Tetragonal V4Re3 from first principles

This crystal was derived from V4W3 (I4/mmm; itself a constructed crystal) by replacing W by Re.

Method
We optimised the atoms and lattice with plane-wave r2SCAN in VASP, keeping the symmetry. For comparison we relaxed it with PBEsol (VASP) and the machine-learned potential PET-OMAD-S.

Computing times, on virtual CPUs of a shared AMD EPYC server
Method | k-points | One run
r2SCAN (VASP) | 12×12×12 | 4.3 min on 6 CPUs
PBEsol (VASP) | 12×12×12 | 2.8 min on 4 CPUs
OFR2 (VASP) | 12×12×12 | 2.5 min on 6 CPUs
PET-OMAD-S | n/a | under 1 s on 1 CPU
One run is the wall time to compute the 7-atom cell from scratch, at fixed geometry with those k-points, plus any analysis of its bands, orbitals and charges, which differs between methods.

The density of states is a broadened average over interpolated bands, and can be 20% or more from the value at the Fermi level itself.

Structure
The crystal is tetragonal, I4/mmm (No. 139), with a = 3.015 Å, c = 21.177 Å. Its sites are V 4e (0, 0, 0.1415), 4e (0, 0, 0.4290); Re 2a (0, 0, 0), 4e (0, 0, 0.2885).

Properties
Property | r2SCAN | PBEsol | PET-OMAD-S
Formation energy (eV/atom) | −0.353 | −0.290 | −0.292
Volume per atom (Å³) | 13.75 | 13.50 | 13.51
Bulk modulus (GPa) | n/a | n/a | 256
Density of states at E_F (states/eV per atom) | 0.51 | 0.55 | n/a

It has no band gap in r2SCAN, and the states at the Fermi level are mainly V d and Re d.

Stability
At 0 K, PET-OMAD-S finds no imaginary vibration in a supercell of 28 atoms.